Relaxed structures: amorphous SiO2/HfO2 with an oxide layer of 75% Ti and 25% Nd

Each slab has the added oxide between SiO2 below and HfO2 above. Learned potentials melted, quenched and relaxed it. DFT then relaxed only its middle, for up to 12 steps.

A slab (Hf24Nd2O111Si24Ti6), relaxed in r2SCAN:
167
Lattice="10.5 0 0 0 10.5 0 0 0 29" pbc="T T F"
O 1.272 0.677 5.24
O 3.287 2.171 5.207
O 3.533 9.895 5.152
O 3.229 7.18 5.501
O 9.991 2.781 5.594
O 2.45 4.68 5.718
Si 2.821 0.724 5.755
O 9.232 0.253 5.943
O 5.011 3.895 5.895
Si 0.002 1.269 6.001
O 7.404 2.807 6.051
Si 3.462 3.5 6.114
Si 3.416 8.642 6.182
Si 2.376 6.126 6.412
Si 8.826 3.444 6.522
O 8.62 5.064 6.621
O 0.836 6.633 6.574
Si 6.089 3.212 6.899
O 1.993 8.897 6.978
O 4.726 8.61 7.115
O 7.237 9.408 7.069
Si 8.752 9.887 7.243
O 6.768 6.92 7.315
O 3.221 0.674 7.361
O 9.786 8.64 7.415
Si 0.744 7.982 7.505
O 0.48 1.343 7.561
O 5.498 1.942 7.721
O 3.233 3.182 7.713
Si 7.53 5.58 7.737
Si 6.188 8.374 7.733
O 6.457 4.384 7.95
O 3.021 6.167 7.927
O 9.069 2.975 8.064
Si 3.953 1.817 8.262
O 8.807 0.345 8.562
Si 9.789 1.639 8.621
O 1.097 7.525 9.036
O 8.216 5.787 9.246
Si 2.558 6.856 9.337
O 6.173 8.317 9.341
O 3.58 8.038 9.727
O 4.748 10.365 9.734
O 3.886 2.107 9.854
O 10.238 1.813 10.147
Si 4.892 8.817 10.191
Si 4.975 1.2 10.604
O 6.518 1.738 10.632
O 2.544 5.857 10.614
Si 8.108 5.283 10.784
O 8.807 3.832 10.98
O 6.538 5.175 11.217
Si 9.661 2.559 11.462
O 5.14 8.758 11.76
O 8.755 6.198 11.999
O 4.791 1.04 12.185
Si 2.868 5.952 12.205
O 0.46 2.921 12.341
O 8.719 1.593 12.405
Ti 6.755 1.71 12.442
O 4.323 5.333 12.557
Si 5.858 4.882 12.663
O 2.683 7.456 12.753
O 1.833 5.014 13.006
O 6.187 3.349 13.086
O 0.54 9.066 13.081
O 6.854 0.052 13.278
Ti 5.006 9.81 13.278
Si 1.505 3.488 13.413
O 2.723 2.455 13.599
Si 1.97 8.637 13.633
O 3.006 9.915 13.709
Nd 9.095 9.876 13.721
Ti 8.369 6.204 13.807
O 6.54 5.8 13.875
O 8.383 7.798 14.442
O 5.334 8.554 14.429
O 4.855 0.752 14.791
Ti 2.906 1.198 14.898
O 0.835 3.565 14.884
O 8.991 5.079 15.2
O 1.792 8.04 15.159
O 1.098 0.758 15.463
Nd 5.675 7.147 16.012
O 9.292 10.165 16.034
Ti 10.341 4.346 16.102
Ti 5.296 10.433 16.347
Si 10.337 0.873 16.444
O 3.359 2.012 16.408
O 0.802 5.905 16.377
O 3.437 6.229 16.398
Si 1.985 7.004 16.35
O 9.603 2.36 16.479
O 3.939 9.333 16.561
O 6.731 9.312 16.562
O 7.304 7.198 17.84
Hf 8.353 9.221 17.784
O 2.023 7.735 17.868
O 5.073 0.649 18.103
O 10.405 0.604 18.071
O 10.089 4.276 18.129
O 7.78 0.705 18.201
O 2.294 4.042 18.161
O 4.816 4.119 18.208
O 7.597 4.107 18.204
O 9.737 7.678 18.239
O 4.703 7.484 18.31
O 2.527 0.516 18.427
Hf 3.477 2.359 18.426
Hf 8.773 2.434 18.515
Hf 3.507 5.689 18.488
Hf 8.682 5.861 18.609
Hf 3.488 9.27 18.57
O 7.292 9.208 19.575
Hf 6.309 0.593 19.728
Hf 0.955 4.118 19.722
Hf 6.149 4.056 19.731
Hf 6.136 7.536 19.729
Hf 0.693 7.686 19.696
Hf 1.001 0.514 19.791
O 1.994 5.938 19.824
O 2.027 2.372 19.968
O 7.314 2.363 20.009
O 2.061 9.172 20.005
O 4.795 2.304 20.117
O 10.019 2.386 20.109
O 7.303 5.859 20.057
O 4.824 9.378 20.148
O 4.758 5.78 20.183
O 9.992 5.865 20.187
O 10.08 9.41 20.217
O 5.925 0.6 21.836
O 5.926 4.098 21.837
O 5.926 7.599 21.833
O 0.676 0.591 21.85
O 0.678 4.092 21.853
O 0.678 7.594 21.853
O 3.398 0.595 22.032
O 8.65 0.604 22.043
O 3.4 4.098 22.035
O 8.652 4.101 22.041
O 3.397 7.597 22.03
O 8.654 7.602 22.042
Hf 4.517 2.347 22.317
Hf 9.768 2.35 22.337
Hf 4.516 5.849 22.317
Hf 9.769 5.85 22.337
Hf 4.516 9.347 22.315
Hf 9.768 9.353 22.336
Hf 1.936 0.593 23.43
Hf 7.177 0.603 23.425
Hf 1.937 4.094 23.432
Hf 7.178 4.101 23.424
Hf 1.936 7.595 23.432
Hf 7.178 7.602 23.422
O 0.645 2.344 23.806
O 3.087 2.344 23.849
O 5.887 2.354 23.793
O 0.641 5.843 23.81
O 3.084 5.849 23.849
O 5.885 5.855 23.791
O 3.085 9.342 23.849
O 0.641 9.351 23.809
O 5.885 9.352 23.789
O 8.328 2.354 23.859
O 8.325 5.852 23.854
O 8.325 9.354 23.855

A slab (Hf24Nd2O111Si24Ti6), relaxed in r2SCAN:
167
Lattice="10.5 0 0 0 10.5 0 0 0 29" pbc="T T F"
O 6.418 1.572 5.358
O 6.151 4.342 5.384
O 4.098 6.416 5.359
O 1.29 6.825 5.403
O 8.534 3.008 5.531
O 9.166 7.465 5.503
O 7.341 9.453 5.665
O 0.769 2.7 5.93
Si 6.956 3.012 5.927
O 6.619 6.899 5.935
O 4.811 10.078 5.923
O 10.021 4.987 5.993
Si 5.498 5.743 5.991
Si 6.309 0.128 6.117
Si 10.364 6.546 6.133
Si 2.75 7.057 6.098
Si 7.791 7.989 6.218
Si 9.867 3.431 6.338
O 2.774 8.665 6.329
O 2.642 0.963 6.388
Si 3.431 10.082 6.752
Si 2.055 2.389 6.886
O 3.116 3.634 6.906
O 5.06 5.32 7.498
O 2.64 6.227 7.492
O 6.863 2.955 7.56
O 6.517 0.387 7.702
O 10.346 6.828 7.744
O 8.091 8.083 7.825
O 9.66 3.035 7.913
Si 3.524 4.917 7.851
O 1.585 2.335 8.444
O 3.594 10.123 8.358
Si 6.589 1.735 8.588
Si 9.029 7.041 8.664
O 8.13 5.674 8.838
Si 0.167 2.673 9.134
O 5.133 2.063 9.266
O 3.569 4.298 9.318
O 5.197 8.627 9.742
O 7.617 1.546 9.81
Si 3.779 9.438 9.781
O 10.181 1.37 9.974
Si 4.734 3.439 10.041
O 6.108 4.28 10.031
O 9.499 7.803 10.016
O 2.6 8.341 10.068
O 0.177 3.917 10.165
Si 7.324 5.289 10.219
O 1.811 5.836 10.406
O 6.791 6.73 10.697
Si 8.813 1.167 10.816
Si 5.47 7.571 10.95
O 4.261 6.5 10.964
Si 2.731 7.011 10.978
O 3.773 10.444 11.053
Si 0.862 4.863 11.275
O 8.697 10.11 11.321
O 8.257 4.624 11.362
Si 9.372 8.569 11.429
O 4.129 3.177 11.501
O 8.803 2.154 12.108
O 0.011 5.908 12.183
O 5.449 8.449 12.314
O 0.193 8.66 12.329
O 1.54 3.882 12.416
O 8.286 7.876 12.389
Si 8.271 3.608 12.625
O 2.394 7.252 12.553
Ti 4.383 10.405 12.769
O 6.088 0.338 12.923
Ti 3.267 3.236 13.093
O 6.768 3.435 13.192
Ti 0.791 7.165 13.342
Hf 7.159 9.178 13.262
O 3.728 1.51 13.509
O 9.168 4.167 13.878
O 4.423 4.328 14.003
O 3.489 9.607 14.289
Ti 0.665 4.09 14.429
Si 5.98 4.144 14.4
O 1.267 5.702 14.516
O 2.067 2.985 14.733
O 6.652 5.622 14.732
O 8.309 9.943 14.807
O 6.294 8.336 14.886
O 1.232 8.355 14.968
O 9.363 7.198 15.134
Si 2.821 8.561 15.367
O 3.675 7.206 15.451
Hf 8.662 5.515 15.747
Nd 3.202 1.103 15.775
O 6.105 3.362 15.809
Hf 9.906 9.111 15.85
O 0.524 0.402 15.997
O 5.623 0.476 16.11
O 10.282 4.202 16.112
Hf 5.479 6.828 16.099
Ti 6.747 9.696 16.121
O 2.857 9.371 16.79
O 8.249 9.034 17.147
O 7.023 5.708 17.246
O 5.609 8.483 17.274
O 4.456 5.463 17.431
O 9.125 1.777 17.564
O 4.103 2.357 17.562
O 1.313 2.55 17.619
O 9.455 5.89 17.626
Ti 0.283 0.97 17.702
Hf 5.547 3.79 17.67
O 0.061 9.252 17.861
Hf 0.486 4.526 18.082
O 1.694 6.275 18.296
O 7.122 3.586 18.894
Nd 2.119 8.843 18.943
O 1.754 0.565 18.973
O 7.119 0.041 19.065
Hf 2.869 2.229 19.128
Hf 3.33 5.604 19.147
Hf 8.151 5.817 19.097
Hf 8.838 9.052 19.078
Hf 8.097 1.83 19.2
Hf 5.639 9.099 19.164
O 1.991 4.032 19.424
O 7.166 7.66 19.357
O 9.641 4.064 19.538
O 4.398 0.128 19.616
O 4.489 3.885 19.611
O 4.227 7.486 19.591
O 9.641 0.424 19.662
O 9.669 7.323 19.703
O 3.146 2.126 21.268
O 8.396 2.126 21.27
O 3.146 5.628 21.268
O 8.396 5.627 21.27
O 3.147 9.126 21.267
O 8.396 9.124 21.269
O 0.423 2.123 21.47
O 5.675 2.125 21.466
O 0.424 5.623 21.468
O 5.675 5.624 21.465
O 0.424 9.124 21.467
O 5.674 9.126 21.464
Hf 4.563 0.376 21.752
Hf 9.813 0.371 21.755
Hf 4.563 3.876 21.751
Hf 9.812 3.873 21.756
Hf 4.562 7.375 21.75
Hf 9.811 7.373 21.755
Hf 1.899 2.123 22.855
Hf 7.148 2.124 22.855
Hf 1.899 5.622 22.855
Hf 7.149 5.624 22.855
Hf 1.9 9.122 22.854
Hf 7.147 9.124 22.854
O 3.196 0.375 23.224
O 8.445 0.373 23.227
O 3.195 3.875 23.223
O 8.444 3.876 23.229
O 3.196 7.375 23.226
O 8.445 7.375 23.23
O 0.754 0.372 23.28
O 6.003 0.376 23.277
O 0.754 3.873 23.283
O 6.003 3.876 23.279
O 0.755 7.373 23.28
O 6.004 7.375 23.277

A slab (Hf24Nd2O111Si24Ti6), relaxed in r2SCAN:
167
Lattice="10.5 0 0 0 10.5 0 0 0 29" pbc="T T F"
O 2.559 4.74 5.221
O 4.433 6.752 5.235
O 5.259 4.156 5.291
O 10.474 4.151 5.558
Si 4.066 5.213 5.669
O 2.59 8.597 5.668
O 5.133 9.379 5.731
O 5.955 1.586 5.776
O 10.284 9.016 5.946
O 7.864 3.404 5.969
Si 4.122 8.143 6.074
Si 6.244 3.152 6.155
Si 1.242 4.993 6.173
O 0.971 6.608 6.204
O 7.634 10.082 6.232
Si 6.064 0.06 6.389
Si 1.165 8.214 6.375
Si 9.262 3.897 6.633
Si 8.955 9.348 6.872
O 3.843 5.244 7.268
O 9.126 5.378 7.275
O 8.441 7.936 7.445
O 5.896 3.523 7.701
O 1.379 4.453 7.725
O 4.256 7.725 7.672
O 9.848 2.943 7.848
O 5.434 0.229 7.889
O 1.408 8.662 7.909
O 6.817 6.023 8.049
Si 8.358 6.497 8.125
O 9.446 10.3 8.086
Si 3.867 6.323 8.462
Si 0.545 3.571 8.822
Si 6.134 4.733 8.763
O 2.533 6.666 9.266
Si 1.724 8.073 9.365
Si 5.811 0.388 9.474
Si 8.846 0.374 9.495
O 4.851 5.459 9.466
O 7.327 10.322 9.623
O 1.335 2.466 9.684
O 8.683 6.627 9.698
O 8.717 1.945 9.836
O 7.277 4.184 9.831
O 10.017 4.306 9.843
O 5.673 1.913 10.069
O 2.486 9.248 10.128
O 0.449 7.688 10.238
Si 8.66 3.479 10.321
O 4.919 9.953 10.437
O 9.824 10.263 10.627
Si 9.659 7.033 10.889
O 3.37 1.702 11.038
Si 1.912 2.34 11.21
Si 3.679 9.273 11.207
Si 4.856 2.189 11.487
O 4.138 7.814 11.674
O 8.876 3.508 11.936
O 1.942 3.796 11.888
O 10.128 5.905 11.949
O 8.99 8.117 11.891
Si 9.492 9.648 12.079
O 4.659 3.626 12.214
O 1.155 1.349 12.266
O 5.522 1.168 12.531
O 3.015 9.926 12.58
O 8.324 10.438 12.796
Si 9.424 4.722 12.861
O 0.413 9.489 12.932
O 2.701 6.208 13.001
Ti 3.16 4.507 13.05
Si 1.641 0.082 13.154
Ti 6.559 10.431 13.344
O 8.114 5.405 13.488
Ti 4.36 7.498 13.5
O 5.637 8.861 13.577
O 5.176 5.901 13.916
O 0.064 4.525 13.968
Nd 0.805 7.13 14.091
O 1.827 0.371 14.735
Ti 6.829 5.609 14.726
O 2.627 3.95 14.779
O 6.758 0.732 14.878
O 3.212 7.713 14.991
O 7.375 7.066 15.563
O 6.69 4.035 15.661
O 0.235 8.575 15.686
Ti 0.757 4.279 15.784
O 3.971 0.983 16.135
O 0.536 5.994 16.096
Si 2.468 0.361 16.245
O 9.803 3.343 16.306
Nd 4.382 3.486 16.292
O 5.432 8.744 16.38
Hf 5.97 0.131 16.571
Hf 3.859 7.578 16.919
O 4.572 5.692 16.984
O 2.516 9.457 17.128
O 1.587 1.223 17.345
O 6.195 2.114 17.292
Hf 7.847 3.397 17.341
O 7.768 9.772 17.251
Hf 7.27 7.787 17.412
Hf 0.463 7.963 17.447
O 1.522 3.959 17.675
O 7.513 5.435 17.688
O 9.005 1.527 17.825
O 2.158 6.889 17.907
O 9.167 7.3 18.031
Ti 0.099 2.395 18.143
O 5.467 7.464 18.448
O 5.329 0.07 18.521
O 4.279 3.669 18.651
O 9.511 3.833 18.77
O 0.195 9.493 18.827
Hf 5.538 5.345 19.012
Hf 8.687 10.373 19.125
Hf 5.46 2.042 19.25
O 6.784 3.666 19.203
Hf 2.069 5.308 19.165
Hf 2.086 10.447 19.226
Hf 8.903 5.635 19.297
O 7.386 8.913 19.536
O 3.373 8.977 19.594
O 0.407 1.439 19.712
O 3.567 1.304 19.849
O 3.769 6.072 19.848
O 0.346 6.188 19.755
Hf 5.353 9.052 19.77
O 7.263 1.159 19.883
O 7.149 6.339 19.936
O 1.961 5.13 21.444
O 5.462 5.13 21.444
O 8.963 5.13 21.442
O 1.962 10.379 21.445
O 5.461 10.38 21.445
O 8.964 10.379 21.446
O 1.962 2.405 21.637
O 5.462 2.405 21.64
O 8.96 2.405 21.637
O 1.961 7.657 21.636
O 5.462 7.656 21.639
O 8.961 7.656 21.637
Hf 0.21 1.29 21.927
Hf 3.711 1.29 21.928
Hf 7.211 1.291 21.928
Hf 0.211 6.54 21.926
Hf 3.711 6.541 21.926
Hf 7.211 6.541 21.926
Hf 1.962 3.876 23.026
Hf 5.462 3.877 23.027
Hf 8.961 3.877 23.027
Hf 1.962 9.126 23.028
Hf 5.463 9.127 23.029
Hf 8.963 9.126 23.029
O 0.211 2.729 23.45
O 0.21 5.171 23.4
O 3.711 5.17 23.4
O 7.213 5.17 23.4
O 0.212 10.421 23.402
O 3.711 10.42 23.403
O 7.211 10.419 23.402
O 3.712 2.729 23.453
O 7.211 2.728 23.455
O 0.212 7.978 23.451
O 3.711 7.979 23.452
O 7.212 7.978 23.454

A slab (Hf24Nd2O111Si24Ti6), relaxed in r2SCAN:
167
Lattice="10.5 0 0 0 10.5 0 0 0 29" pbc="T T F"
O 8.712 0.802 5.35
O 3.571 0.845 5.517
O 0.924 1.578 5.465
O 3.072 6.178 5.506
O 9.361 3.34 5.592
O 2.744 3.464 5.606
O 6.132 10.405 5.748
O 8.337 8.736 5.792
Si 9.87 1.815 5.93
O 0.664 5.128 5.913
Si 2.43 1.911 6.034
O 8.807 6.131 6.002
O 4.128 8.732 5.976
Si 7.721 10.218 6.094
Si 2.249 4.91 6.154
Si 9.651 4.77 6.336
Si 4.583 10.281 6.275
Si 3.612 7.319 6.562
Si 8.448 7.494 6.832
O 4.711 6.505 7.441
O 9.931 1.533 7.534
O 7.008 7.413 7.526
O 2.352 7.602 7.572
O 2.51 1.845 7.661
O 7.852 10.403 7.706
O 2.392 4.998 7.779
O 4.439 0.126 7.878
O 9.295 4.494 7.909
O 9.434 7.773 8.11
O 7.606 2.42 8.202
O 6.715 4.896 8.29
Si 6.062 6.389 8.301
Si 8.604 1.15 8.387
Si 2.115 6.365 8.611
Si 3.667 1.329 8.68
Si 7.96 3.932 8.661
O 4.771 2.489 9.056
O 0.71 6.442 9.36
Si 9.873 7.317 9.594
O 5.737 6.956 9.778
O 3.196 6.263 9.903
O 8.653 0.899 9.984
O 2.949 0.908 10.097
O 8.272 3.846 10.227
O 8.804 6.36 10.357
Si 5.153 3.042 10.518
O 5.347 4.614 10.482
Si 4.661 6.082 10.636
O 10.108 8.568 10.585
O 6.356 2.089 10.961
Si 7.596 1.108 11.212
Si 8.659 5.021 11.249
Si 2.741 1.802 11.443
O 1.374 2.684 11.371
O 3.907 2.904 11.522
O 7.019 10.141 11.655
O 10.047 4.586 11.938
O 1.776 8.431 12.095
Si 0.225 8.755 12.086
O 4.672 6.417 12.214
O 7.499 5.143 12.36
O 8.372 1.793 12.458
Si 0.651 3.587 12.51
O 10.465 10.296 12.565
O 2.972 1.037 12.869
Si 6.84 9.486 13.128
O 9.97 7.763 13.176
O 6.887 7.869 13.185
O 1.69 4.679 13.253
Nd 2.843 7.042 13.371
Ti 9.571 0.996 13.543
O 0.197 2.514 13.629
Ti 6.758 6.119 13.666
O 5.437 9.892 13.838
O 8.061 10.124 14.016
O 5.2 2.342 14.062
Si 3.742 1.666 14.172
O 2.747 2.839 14.775
Si 2.044 4.325 14.834
O 8.252 6.104 14.816
Ti 9.844 7.206 14.915
O 5.835 5.229 15.024
O 3.185 5.393 15.231
O 3.622 8.264 15.2
O 1.161 7.268 15.324
O 3.611 0.629 15.413
O 9.677 0.947 15.432
Ti 6.394 2.633 15.479
O 7.94 3.548 15.55
Ti 4.778 9.632 15.55
O 0.808 4.151 15.78
O 9.293 8.509 15.887
O 6.668 1.014 16.119
Hf 8.221 10.168 16.104
Nd 1.072 1.941 16.293
O 6.424 8.886 16.287
Ti 7.734 5.157 16.513
Hf 4.505 5.138 16.729
Hf 2.189 8.174 16.794
O 5.651 3.388 17.024
O 1.233 9.898 17.064
O 9.142 6.092 17.178
O 6.279 6.123 17.364
O 4.071 9.406 17.41
O 3.28 3.754 17.64
O 3.708 6.791 17.719
O 9.16 10.451 17.908
Hf 5.983 8.047 18.114
O 7.877 3.993 18.257
O 1.063 7.087 18.256
O 0.645 2.983 18.366
O 6.19 10.064 18.805
O 7.814 8.039 18.911
O 2.37 1.039 19.03
Hf 6.104 3.136 19.032
Hf 9.619 6.839 18.955
Hf 0.763 10.21 18.99
Hf 4.043 10.264 19.247
Hf 9.352 3.141 19.302
Hf 2.515 3.235 19.314
O 2.328 8.937 19.419
O 7.63 1.798 19.549
Hf 2.8 6.879 19.532
Hf 8.038 10.282 19.511
O 4.815 1.672 19.739
O 5.159 4.691 19.752
O 9.904 5.035 19.832
O 4.741 8.246 19.804
O 10.116 8.705 19.837
O 10.146 1.232 19.91
O 2.173 5.06 19.892
O 3.621 3.212 21.443
O 8.875 3.23 21.442
O 3.626 6.702 21.448
O 8.878 6.73 21.441
O 8.873 10.219 21.45
O 3.62 10.225 21.452
O 0.898 3.224 21.644
O 6.15 3.221 21.63
O 0.905 6.724 21.641
O 6.151 6.718 21.632
O 6.145 10.222 21.646
O 0.899 10.221 21.657
Hf 5.029 1.473 21.932
Hf 10.286 1.474 21.935
Hf 5.03 4.968 21.926
Hf 10.285 4.976 21.928
Hf 5.037 8.467 21.93
Hf 10.285 8.471 21.939
Hf 2.369 3.22 23.031
Hf 7.614 3.226 23.023
Hf 2.369 6.715 23.033
Hf 7.619 6.721 23.023
Hf 2.37 10.219 23.04
Hf 7.617 10.223 23.03
O 3.66 1.472 23.408
O 8.905 1.48 23.396
O 3.659 4.959 23.402
O 8.906 4.98 23.393
O 3.661 8.463 23.396
O 8.909 8.472 23.406
O 1.219 1.474 23.465
O 6.467 1.478 23.455
O 1.216 4.974 23.46
O 6.465 4.972 23.452
O 1.221 8.466 23.47
O 6.47 8.469 23.454

A slab (Hf24Nd2O111Si24Ti6), relaxed in r2SCAN:
167
Lattice="10.5 0 0 0 10.5 0 0 0 29" pbc="T T F"
O 4.519 5.859 5.2
O 6.736 7.377 5.339
O 4.384 8.617 5.301
O 4.951 3.143 5.534
O 5.227 0.574 5.736
O 8.844 5.83 5.677
Si 5.155 7.275 5.723
O 8.979 3.137 5.876
O 2.621 10.382 5.988
O 0.638 4.596 6.133
Si 4.517 4.554 6.191
Si 4.161 9.939 6.208
Si 8.043 7.101 6.274
O 9.036 8.365 6.335
O 8.569 0.456 6.382
O 1.422 2.11 6.444
Si 9.541 4.578 6.393
Si 5.426 1.963 6.551
Si 8.461 1.982 6.898
O 3.075 4.313 6.884
Si 1.598 0.597 7.024
Si 1.624 3.633 6.998
O 6.899 2.22 7.117
Si 9.264 9.726 7.172
O 0.322 10.137 7.217
O 5.689 4.797 7.298
O 5.017 7.252 7.349
O 7.51 6.721 7.771
O 4.37 9.854 7.847
O 4.508 1.939 7.905
O 9.303 4.631 8.026
Si 6.006 6.187 8.07
O 9.339 2.092 8.279
O 2.257 0.732 8.503
O 1.1 3.578 8.551
O 8.564 9.489 8.639
Si 3.866 0.668 8.689
Si 10.008 3.449 8.911
O 5.694 6.192 9.648
Si 9.153 8.981 10.037
O 9.728 7.425 10.138
O 4.366 0.789 10.24
O 10.449 9.932 10.281
O 9.565 3.351 10.444
O 2.315 9.103 11.14
O 7.966 9.227 11.054
O 1.524 1.253 11.187
Si 5.479 6.446 11.241
Si 1.112 10.187 11.326
O 3.924 6.94 11.55
Si 10.129 6.913 11.64
Si 4.457 1.323 11.776
O 5.714 4.92 11.848
O 1.244 6.819 11.836
O 6.479 7.52 11.864
O 3.496 2.655 11.99
Si 2.582 7.733 11.995
O 9.502 5.467 12.066
O 5.908 2.051 12.212
Ti 9.597 3.703 12.176
Si 1.933 2.402 12.256
O 0.955 3.666 12.309
Si 7.772 8.464 12.54
O 9.406 7.945 12.633
Si 6.153 3.665 12.745
O 4.069 0.171 12.818
O 7.771 3.431 12.887
O 0.566 10.041 12.86
O 9.555 1.699 13.298
O 7.62 9.975 13.334
Ti 7.628 1.288 13.56
O 2.63 8.18 13.596
O 1.658 1.731 13.739
Si 0.276 0.775 13.85
O 7.559 7.467 13.97
O 5.448 3.762 14.192
O 5.428 8.956 14.385
Ti 3.79 9.609 14.393
Si 6.313 7.761 14.966
O 7.281 1.689 15.148
O 0.526 5.733 15.076
O 5.587 6.327 15.137
O 2.986 5.665 15.198
O 0.474 0.391 15.391
Ti 4.606 4.843 15.426
O 3.369 0.523 15.487
Hf 1.817 7.388 15.519
Nd 8.964 6.548 15.72
O 3.068 3.163 15.833
Ti 1.56 4.383 15.801
Ti 1.936 1.484 15.878
O 0.433 2.995 15.905
O 3.374 8.547 15.987
O 0.049 8.14 16.052
O 7.146 8.11 16.27
O 5.002 4.47 17.167
Nd 7.068 2.968 17.416
O 8.983 4.539 17.407
O 1.924 7.058 17.607
O 1.692 4.466 17.653
O 1.833 1.826 17.761
O 8.987 1.831 17.804
O 5.064 1.901 17.811
O 8.83 7.122 17.94
O 1.753 9.625 17.9
O 8.742 9.629 17.929
O 5.323 9.692 17.861
O 5.232 7.188 17.957
Hf 3.537 3.146 18.072
Hf 10.439 3.181 18.07
Hf 3.6 8.562 18.121
Hf 10.477 8.589 18.149
Hf 6.986 8.513 18.25
O 6.947 4.7 19.125
Hf 8.713 5.699 19.308
Hf 5.291 5.826 19.347
Hf 1.772 5.893 19.318
Hf 1.775 0.518 19.425
Hf 5.306 0.61 19.372
Hf 8.743 0.583 19.388
O 3.563 4.699 19.391
O 0.003 4.693 19.509
O 3.55 9.975 19.63
O 7.034 1.949 19.706
O 0.181 7.26 19.736
O 7.008 9.946 19.72
O 0.012 9.987 19.68
O 0.111 2.02 19.793
O 3.45 2.021 19.807
O 3.416 7.243 19.785
O 7.041 7.16 19.828
O 1.782 6.093 21.45
O 1.786 0.837 21.474
O 5.278 0.835 21.476
O 8.773 0.834 21.476
O 5.276 6.088 21.454
O 8.774 6.089 21.45
O 1.785 8.62 21.648
O 8.782 8.618 21.648
O 1.782 3.363 21.659
O 5.278 3.361 21.67
O 8.778 3.36 21.665
O 5.287 8.618 21.651
Hf 0.033 7.503 21.928
Hf 3.534 7.501 21.929
Hf 7.033 7.5 21.932
Hf 0.031 2.249 21.957
Hf 3.53 2.245 21.962
Hf 7.027 2.247 21.963
Hf 1.782 4.841 23.038
Hf 5.278 4.841 23.046
Hf 8.78 4.841 23.041
Hf 1.786 10.079 23.052
Hf 5.285 10.079 23.055
Hf 8.783 10.079 23.053
O 0.032 0.874 23.427
O 3.532 0.873 23.436
O 7.027 0.875 23.437
O 0.029 6.133 23.4
O 3.527 6.133 23.407
O 7.027 6.133 23.408
O 0.032 3.693 23.474
O 3.527 3.691 23.482
O 7.03 3.694 23.48
O 0.034 8.931 23.466
O 3.536 8.929 23.466
O 7.037 8.93 23.471
